Relaxed surfaces of BAsSi14Ca16N32 (P2)

Miller indices refer to the conventional cell with roughly a = 5.2 Å, b = 13.9 Å, c = 10.5 Å, beta = 90.0°. A slab's termination, or an adsorbate's site, needn't be the most stable one. Unless it was free, the lattice is the bulk crystal's, which may come from another functional.

A (102) slab (3 As, 3 B, 48 Ca, 96 N and 42 Si atoms), relaxed in r2SCAN with the first 64 atoms held:
192
Lattice="13.9551 0 0 0 14.7693 0 0 0 25.0835" pbc="T T F"
N 2.583 0.339 11.242
N 9.599 0.364 11.246
N 6.076 4.073 11.245
N 2.547 7.805 11.219
N 13.193 11.412 11.206
N 13.093 4.069 11.252
N 9.606 7.77 11.252
N 6.13 11.464 11.263
Ca 5.204 1.823 11.62
Si 8.727 1.841 11.624
Ca 12.333 1.81 11.647
Ca 1.775 5.537 11.633
Si 5.197 5.537 11.633
Ca 8.724 5.537 11.633
Si 12.228 5.537 11.633
Si 8.727 9.234 11.641
Si 1.692 9.291 11.609
Ca 5.204 9.252 11.645
Ca 12.333 9.264 11.619
Ca 1.58 12.922 11.633
Si 5.231 12.922 11.633
Ca 8.637 12.922 11.633
As 12.303 12.922 11.633
Si 1.692 1.784 11.656
N 2.547 3.269 12.046
N 9.606 3.305 12.013
N 6.076 7.001 12.02
N 13.093 7.005 12.013
N 2.583 10.736 12.023
N 9.599 10.71 12.019
N 6.13 14.38 12.002
N 13.193 14.431 12.059
N 0.8 1.359 13.099
N 7.864 1.459 13.094
N 4.302 5.151 13.085
N 11.353 5.163 13.102
N 0.87 8.858 13.106
N 7.838 8.853 13.099
N 4.382 12.547 13.115
N 11.364 12.54 13.139
Ca 0.089 3.68 13.438
B 0.058 0 13.481
Ca 3.363 0 13.481
Si 6.977 0 13.481
Ca 10.434 0 13.481
Si 3.462 3.662 13.483
Ca 6.954 3.684 13.46
Si 10.469 3.715 13.473
Si 0.008 7.385 13.481
Ca 3.411 7.385 13.481
Si 6.96 7.385 13.481
Ca 10.528 7.385 13.481
Ca 0.089 11.089 13.524
Si 3.462 11.107 13.478
Ca 6.954 11.086 13.502
Si 10.469 11.054 13.489
N 4.382 2.222 13.847
N 11.364 2.229 13.823
N 0.87 5.911 13.856
N 7.838 5.917 13.863
N 4.302 9.618 13.877
N 11.353 9.607 13.859
N 7.864 13.31 13.867
N 0.8 13.411 13.862
N 13.411 0.591 7.507
N 13.227 7.583 7.502
N 6.401 7.97 7.548
N 9.866 11.655 7.543
N 6.353 0.537 7.574
N 9.835 4.199 7.608
N 2.911 4.311 7.555
Ca 11.972 5.465 7.637
Ca 8.472 9.209 7.618
N 12.953 10.588 7.593
N 2.858 11.565 7.619
Ca 12.043 12.754 7.568
Ca 1.548 1.854 7.675
Ca 8.471 1.926 7.675
Ca 5.016 5.541 7.684
Ca 1.36 9.589 7.699
Ca 4.985 12.954 7.688
As 12.379 9.017 7.92
Si 5.483 1.759 8.242
Si 12.538 1.774 8.23
Si 2.036 5.521 8.24
Si 5.525 9.17 8.242
Si 9.021 12.884 8.225
Si 9.01 5.451 8.277
Si 1.948 12.737 8.312
N 5.969 3.381 8.367
N 12.964 3.41 8.366
N 9.486 7.085 8.36
N 2.423 7.172 8.37
N 5.964 10.808 8.375
N 2.367 14.375 8.433
N 9.472 14.511 8.377
N 4.29 1.413 9.383
N 7.839 5.139 9.445
N 11.406 8.829 9.433
N 0.734 12.332 9.43
N 7.906 12.503 9.432
N 11.459 1.382 9.47
N 0.933 5.116 9.457
N 4.439 8.793 9.469
Ca 0.138 7.349 9.724
Ca 10.417 10.953 9.73
Ca 0.11 14.683 9.669
Ca 7.118 14.708 9.73
Si 10.467 0.009 9.785
Ca 3.528 3.624 9.751
Ca 10.646 3.597 9.777
Si 6.939 3.694 9.795
Si 13.952 3.695 9.791
Ca 7.069 7.338 9.761
Si 3.435 7.412 9.778
Si 10.461 7.372 9.791
Ca 3.667 11.005 9.779
Si 6.971 11.084 9.783
Si 3.423 14.73 9.792
N 0.851 2.2 10.118
N 7.841 2.229 10.13
N 4.295 5.923 10.135
N 11.327 5.903 10.137
N 7.893 9.632 10.105
N 0.783 9.765 10.148
B 0.224 11.138 10.138
N 4.373 13.297 10.113
N 11.352 13.253 10.082
N 13.156 0.321 14.917
N 2.517 11.496 14.934
N 6.123 0.391 14.994
N 2.605 4.034 14.962
N 9.599 4.062 14.977
N 6.066 7.763 14.973
N 13.08 7.75 14.985
N 9.604 11.474 14.974
Ca 1.683 1.759 15.345
As 12.306 1.85 15.303
Si 5.215 1.86 15.328
Si 1.69 5.467 15.343
Si 8.713 5.541 15.315
Si 5.185 9.236 15.322
Si 12.221 9.233 15.332
Si 8.714 12.939 15.331
Si 1.672 12.992 15.309
Ca 8.771 1.79 15.382
Ca 5.275 5.431 15.411
Ca 12.394 5.44 15.378
Ca 1.855 9.174 15.425
Ca 8.868 9.158 15.385
Ca 5.363 12.893 15.382
Ca 12.458 12.897 15.38
N 6.204 3.256 15.645
N 13.258 3.318 15.601
N 9.659 6.954 15.648
N 2.575 6.928 15.737
N 13.17 10.643 15.668
N 6.121 10.662 15.674
N 2.636 14.379 15.682
N 9.64 14.376 15.666
B 0.289 3.546 16.732
N 0.732 5.02 16.724
N 4.172 8.974 16.719
N 11.19 8.97 16.719
N 7.722 12.654 16.739
N 4.242 1.594 16.76
N 11.269 1.571 16.781
N 7.756 5.263 16.759
Si 10.797 7.323 16.839
N 0.716 12.689 16.753
Si 7.284 3.636 16.881
Si 3.756 7.334 16.883
Si 0.316 11.043 16.891
Si 7.272 11.017 16.858
Si 3.775 14.739 16.864
Si 10.779 14.69 16.862
N 0.899 2.45 17.398
Ca 6.754 7.398 17.44
Ca 10.274 11.111 17.438
Ca 3.273 11.154 17.445
Ca 6.727 0.053 17.47
Ca 13.767 0.114 17.518
Ca 2.899 3.686 17.462
Ca 10.249 3.779 17.46
N 11.646 6.107 17.54
Ca 13.833 7.178 17.456
N 8.148 9.811 17.539
N 4.636 13.515 17.546
N 8.16 2.43 17.573
N 4.679 6.171 17.571
N 1.212 9.868 17.595
N 11.634 13.484 17.557

A (10-2) slab (3 As, 3 B, 48 Ca, 96 N and 42 Si atoms), relaxed in r2SCAN with the first 64 atoms held:
192
Lattice="13.9551 0 0 0 14.7859 0 0 0 25.1599" pbc="T T F"
N 0.8 0.38 11.202
N 7.864 0.385 11.303
N 4.302 4.092 11.302
N 11.353 4.074 11.314
N 0.87 7.767 11.317
N 7.838 7.774 11.311
N 11.364 11.43 11.306
N 4.382 11.455 11.314
Si 1.692 1.823 11.628
Ca 12.333 1.833 11.655
Ca 5.204 1.86 11.667
Si 8.727 1.855 11.685
Ca 1.775 5.543 11.689
Si 5.197 5.543 11.689
Ca 8.724 5.543 11.689
Si 12.228 5.543 11.689
Ca 5.204 9.227 11.711
Si 8.727 9.231 11.694
Ca 12.333 9.254 11.724
Ca 1.58 12.936 11.689
Si 5.231 12.936 11.689
Ca 8.637 12.936 11.689
As 12.303 12.936 11.689
Si 1.692 9.263 11.751
N 0.87 3.32 12.062
N 7.838 3.313 12.067
N 4.302 6.995 12.077
N 11.353 7.013 12.065
N 7.864 10.701 12.076
N 4.382 14.418 12.065
N 11.364 14.443 12.072
N 0.8 10.706 12.176
N 2.547 1.433 13.114
N 9.606 1.466 13.149
N 6.13 12.565 13.147
N 6.076 5.155 13.153
N 13.093 5.162 13.157
N 2.583 8.848 13.195
N 9.599 8.852 13.17
N 13.193 12.509 13.199
Ca 0.089 0.041 13.523
Ca 6.954 0.018 13.527
Si 0.008 3.694 13.536
Ca 3.411 3.694 13.536
Si 6.96 3.694 13.536
Ca 10.528 3.694 13.536
Ca 0.089 7.347 13.548
Ca 6.954 7.37 13.544
Si 10.469 7.382 13.513
B 0.058 11.087 13.536
Ca 3.363 11.087 13.536
Si 6.977 11.087 13.536
Ca 10.434 11.087 13.536
Si 3.462 14.781 13.506
Si 10.469 0.006 13.559
Si 3.462 7.393 13.565
N 6.076 2.233 13.918
N 13.093 2.226 13.914
N 9.606 5.922 13.922
N 6.13 9.608 13.924
N 13.193 9.665 13.872
N 2.583 13.325 13.876
N 9.599 13.322 13.901
N 2.547 5.955 13.958
N 11.015 0.53 7.554
N 0.54 4.313 7.585
N 4.052 7.954 7.632
N 11.046 7.971 7.617
N 0.623 11.66 7.63
N 4.026 0.546 7.668
N 7.571 4.236 7.663
Ca 12.433 5.646 7.728
Ca 1.973 9.315 7.699
Ca 8.92 9.254 7.742
N 7.539 11.654 7.652
Ca 1.875 1.78 7.763
Ca 8.773 1.957 7.792
Ca 5.414 5.608 7.757
Ca 12.519 12.943 7.777
Ca 5.385 12.958 7.774
As 12.003 1.727 8.262
Si 4.897 1.772 8.325
Si 1.431 5.513 8.263
Si 8.427 5.472 8.323
Si 4.912 9.171 8.318
Si 11.911 9.187 8.301
Si 8.411 12.864 8.329
N 4.496 3.421 8.436
N 11.485 3.42 8.422
N 0.983 7.146 8.407
N 7.954 7.097 8.43
N 4.431 10.796 8.437
N 11.466 10.821 8.412
Si 1.416 12.902 8.366
N 8.01 14.514 8.436
N 0.914 14.507 8.536
N 6.091 1.435 9.472
N 13.172 1.353 9.509
N 2.548 5.136 9.468
N 9.61 5.135 9.479
N 6.047 8.818 9.51
N 13.032 8.82 9.502
N 9.561 12.523 9.522
N 2.547 12.519 9.556
Si 6.996 0.007 9.848
Si 3.47 3.712 9.824
Ca 6.768 3.661 9.824
Ca 13.896 3.663 9.784
Ca 10.382 7.347 9.825
Ca 3.279 7.368 9.82
Ca 6.822 11.014 9.824
Ca 13.939 10.966 9.81
Si 10.481 11.088 9.828
Ca 3.252 14.726 9.848
Ca 10.282 14.735 9.82
Si 10.488 3.699 9.877
Si 0.015 7.402 9.851
Si 6.976 7.396 9.858
Si 3.472 11.099 9.883
B 0.07 14.771 9.865
N 2.577 2.247 10.141
N 13.187 13.37 10.126
N 9.6 2.234 10.169
N 6.086 5.931 10.192
N 13.089 5.924 10.171
N 9.605 9.625 10.186
N 2.539 9.661 10.218
N 6.132 13.314 10.187
N 0.817 11.456 14.935
N 4.324 0.39 15.018
N 11.36 0.375 15.04
N 0.872 4.064 15.04
N 7.857 4.073 15.029
N 11.343 7.741 15.015
N 4.387 7.758 15.031
N 7.887 11.458 15.024
Si 1.699 12.909 15.323
Ca 8.581 1.793 15.435
Si 5.209 1.857 15.372
Si 12.241 1.853 15.386
Ca 5.082 5.476 15.441
Si 8.743 5.55 15.387
Si 1.681 5.579 15.422
Ca 1.484 9.169 15.438
Si 5.248 9.24 15.372
As 12.308 9.224 15.381
Ca 5.056 12.878 15.394
Si 8.74 12.946 15.364
Ca 12.256 12.851 15.405
Ca 1.595 1.79 15.464
Ca 12.218 5.497 15.458
Ca 8.584 9.134 15.479
N 4.268 3.276 15.704
N 11.325 3.285 15.724
N 7.753 6.935 15.711
N 0.699 6.965 15.747
N 4.319 10.666 15.694
N 11.352 10.718 15.742
N 0.796 14.352 15.704
N 7.79 14.359 15.702
N 2.695 12.636 16.745
N 6.208 1.57 16.783
N 13.218 1.574 16.813
N 2.688 5.264 16.827
N 9.739 5.284 16.803
B 13.666 7.229 16.821
N 6.238 8.966 16.797
N 9.742 12.682 16.773
Si 3.161 3.637 16.928
Si 10.177 3.649 16.905
Si 6.641 7.317 16.922
N 13.215 8.782 16.866
Si 3.165 11.009 16.871
Si 10.173 11.056 16.931
Si 6.647 14.717 16.892
Si 13.666 14.727 16.944
Ca 3.658 0.005 17.481
Ca 10.713 0.014 17.477
Ca 7.2 3.733 17.503
Ca 0.223 3.81 17.537
N 12.97 6.209 17.508
Ca 3.616 7.421 17.501
Ca 0.226 11.056 17.546
Ca 7.168 11.122 17.48
N 2.322 2.411 17.623
N 9.301 2.435 17.584
N 5.763 6.118 17.615
Ca 10.989 7.42 17.575
N 2.312 9.805 17.583
N 9.312 9.85 17.611
N 5.777 13.501 17.568
N 12.815 13.507 17.636

A (021) slab (2 As, 2 B, 32 Ca, 64 N and 28 Si atoms), relaxed in r2SCAN with the first 57 atoms held:
128
Lattice="5.2265 0 0 0.0234 25.1236 0 0 0 25.8419" pbc="T T F"
Ca 5.199 2.695 10.668
N 1.83 4.226 10.702
N 0.782 10.524 10.686
Si 5.232 12.09 10.695
N 1.83 16.767 10.693
Si 0.024 21.516 10.694
N 0.785 23.09 10.677
Si 5.244 24.666 10.674
Ca 5.221 15.196 10.809
N 1.344 7.832 10.947
N 1.335 20.385 10.987
N 3.93 9.103 11.753
N 3.94 21.66 11.848
N 4.453 0.143 12.131
Ca 2.589 1.71 12.114
Si 2.613 4.846 12.137
Si 2.636 7.981 12.104
N 4.456 12.698 12.138
Ca 2.631 23.686 12.14
N 3.396 6.409 12.16
Ca 2.619 11.108 12.164
Ca 2.583 14.199 12.2
As 2.625 17.355 12.216
N 3.42 18.987 12.176
Si 2.617 20.564 12.153
N 3.905 3.706 12.457
N 3.994 16.224 12.53
N 1.321 4.986 13.312
N 1.256 17.498 13.381
N 1.865 8.624 13.544
Ca 5.232 10.2 13.525
Si 5.215 0.73 13.592
N 0.758 2.298 13.601
Si 5.226 3.876 13.589
Ca 0.027 7.027 13.561
Si 5.209 13.376 13.579
N 0.703 14.97 13.571
B 5.238 16.405 13.637
N 1.856 21.141 13.603
Ca 5.244 22.684 13.641
Ca 0.029 19.481 13.672
N 1.308 12.256 13.86
N 1.322 24.733 13.9
N 3.903 0.892 14.748
N 3.894 13.487 14.725
Ca 2.625 15.56 14.903
N 4.547 17.016 14.938
Ca 2.613 2.954 14.969
Ca 2.637 6.068 15.025
Si 2.619 9.208 15.01
N 3.373 10.785 14.988
Si 2.603 12.362 15.03
Si 2.644 24.87 15.03
N 4.468 4.469 15.051
Ca 2.667 18.578 15.126
Si 2.631 21.74 15.054
N 3.406 23.31 15.051
N 1.741 21.4 7.617
Ca 0.017 1.486 7.836
N 1.543 8.737 7.758
Ca 3.127 19.392 7.829
Ca 0.297 23.379 7.801
N 1.747 25.028 7.808
N 0.626 6.387 7.927
Ca 3.001 6.91 7.949
Ca 0.268 10.616 7.878
N 1.743 12.411 7.861
N 0.703 18.79 7.851
Ca 0.015 13.867 7.959
Si 0.103 4.835 8.092
Si 0.137 17.248 8.15
N 1.108 3.509 8.164
B 0.532 7.857 8.217
N 1.147 15.957 8.218
Si 0.625 20.415 8.262
N 3.774 4.761 8.697
N 3.798 17.296 8.712
N 4.642 8.378 9.094
Si 2.578 0.502 9.175
Si 2.54 3.632 9.193
Si 2.598 13.006 9.222
Si 2.59 16.109 9.211
N 4.534 20.914 9.171
N 3.337 2.084 9.263
N 3.385 14.607 9.338
Ca 2.737 9.736 9.441
Ca 2.742 22.457 9.394
N 3.972 11.936 9.486
N 3.98 24.517 9.46
N 1.314 0.642 10.419
N 1.315 13.214 10.434
Ca 5.229 5.988 10.618
Si 0.063 8.951 10.651
Ca 0.022 18.454 10.758
N 3.95 8.104 15.254
N 3.956 20.629 15.285
N 1.384 9.301 16.253
N 1.383 21.862 16.271
N 0.731 6.658 16.423
Si 5.214 17.694 16.436
N 0.77 19.226 16.404
N 1.798 0.287 16.509
Si 5.141 5.146 16.528
Si 5.204 8.238 16.495
Ca 0.018 11.256 16.486
N 1.816 12.883 16.532
Ca 0.109 14.557 16.485
Si 5.21 20.793 16.536
Ca 0.067 23.833 16.46
Ca 5.222 1.857 16.707
N 1.236 16.572 16.898
N 1.114 3.983 17.013
N 3.751 17.856 17.426
N 3.662 5.346 17.482
Si 2.647 4.04 17.63
Si 3.02 13.388 17.616
Si 2.75 16.541 17.564
N 3.357 15.022 17.708
N 3.341 2.551 17.78
Ca 2.603 7.365 17.805
N 4.355 8.901 17.837
Ca 2.652 19.892 17.862
N 4.37 21.427 17.889
As 2.71 0.86 18.05
Ca 2.828 23.033 17.968
N 4.178 24.996 18.023
Ca 2.773 10.466 18.062
N 4.107 12.314 18.146

A (011) slab (2 As, 2 B, 32 Ca, 64 N and 28 Si atoms), relaxed in r2SCAN with the first 61 atoms held:
128
Lattice="5.2265 0 0 0.0117 17.4315 0 0 0 31.736" pbc="T T F"
Ca 5.226 8.48 12.138
Ca 2.589 4.035 12.192
Ca 2.656 12.679 12.284
Ca 5.232 17.045 12.251
N 1.344 10.196 13.13
N 1.298 1.459 13.177
N 3.905 5.803 13.18
Si 0.029 11.346 13.18
N 3.926 14.531 13.171
Si 5.215 2.619 13.259
Si 2.613 6.984 13.258
Si 2.619 15.684 13.269
N 0.758 4.094 13.791
N 3.396 8.451 13.799
N 0.782 12.821 13.779
N 3.394 17.166 13.789
Si 2.621 1.213 14.288
Si 5.226 5.586 14.304
Si 2.636 9.952 14.27
N 3.93 11.126 14.313
Si 5.232 14.295 14.309
N 3.903 2.386 14.404
N 1.321 6.726 14.413
N 1.312 15.453 14.403
Ca 2.613 4.258 15.298
Ca 0.027 8.567 15.327
Ca 2.619 12.88 15.368
Ca 5.221 17.186 15.45
N 1.865 10.079 15.842
N 1.818 1.274 15.864
N 4.468 5.658 15.88
N 4.456 14.388 15.872
Ca 5.232 11.571 16.348
Ca 5.226 2.819 16.375
Ca 2.637 7.175 16.387
Ca 2.583 15.783 16.43
N 1.323 4.589 17.346
N 3.928 8.981 17.336
N 1.308 13.399 17.349
N 3.982 0.151 17.415
Si 0.012 5.752 17.446
Si 2.619 10.141 17.418
As 2.613 1.322 17.496
Si 5.209 14.548 17.457
N 3.373 11.636 17.923
N 3.409 2.875 18.001
N 0.773 7.242 17.954
N 0.703 16.053 17.98
Si 2.606 4.369 18.505
Si 0.006 8.73 18.475
Si 2.603 13.109 18.487
B 0.012 17.385 18.52
N 1.245 1.069 18.642
N 3.928 5.504 18.581
N 1.31 9.894 18.555
N 3.894 14.272 18.575
Ca 2.625 16.166 19.432
Ca 2.619 7.318 19.532
Ca 5.211 11.704 19.519
Ca 0.018 2.843 19.576
N 4.536 0.097 19.95
N 4.479 16.818 7.529
N 4.416 8.384 7.558
Ca 4.794 14.631 7.618
Ca 4.836 6.191 7.708
Ca 2.316 9.338 7.665
N 2.806 11.746 7.662
Ca 2.525 0.386 7.99
N 1.195 7.234 9.029
N 3.631 2.502 9.056
Si 5.095 8.447 9.113
As 2.44 12.565 9.074
N 1.139 15.615 9.1
Si 5.13 16.909 9.099
Si 2.643 3.821 9.313
N 3.288 5.359 9.52
N 3.344 13.977 9.625
N 0.69 0.886 9.755
N 0.652 9.848 9.778
N 1.077 3.682 9.871
Si 5.118 2.391 10.028
Si 2.51 6.879 10.084
Si 2.499 15.482 10.153
N 3.809 16.612 10.24
N 3.874 7.941 10.277
N 1.297 12.199 10.398
B 0.336 11.055 10.479
Ca 5.163 5.527 11.012
Ca 2.602 1.012 11.149
Ca 2.659 9.769 11.099
Ca 5.208 14.119 11.076
N 4.551 11.244 11.557
N 4.466 2.616 11.659
N 1.814 6.859 11.695
N 1.806 15.533 11.738
N 4.423 8.904 19.997
N 1.864 4.343 20.094
N 1.884 13.029 20.092
Ca 0.013 14.81 20.537
Ca 5.227 5.963 20.628
Ca 2.571 10.266 20.665
Ca 2.643 1.453 20.768
N 1.247 7.83 21.446
Si 5.209 0.209 21.543
N 1.336 16.56 21.465
Si 5.151 8.945 21.58
Si 2.47 4.582 21.749
Si 2.479 13.296 21.743
N 3.599 3.273 22.042
N 3.292 6.067 21.972
N 3.349 14.75 21.975
N 0.717 1.759 22.062
N 0.697 10.471 22.067
N 3.572 11.963 22.08
Si 5.217 3.22 22.431
Si 5.202 11.942 22.418
Si 2.528 7.485 22.626
N 3.844 8.675 22.644
Si 2.607 16.171 22.616
N 3.894 17.396 22.606
N 0.952 4.559 22.676
N 0.952 13.272 22.659
Ca 5.201 15.359 23.746
Ca 5.12 6.702 23.781
Ca 2.365 9.872 23.907
Ca 2.381 1.073 23.959
N 1.864 7.679 24.178
N 1.958 16.335 24.183
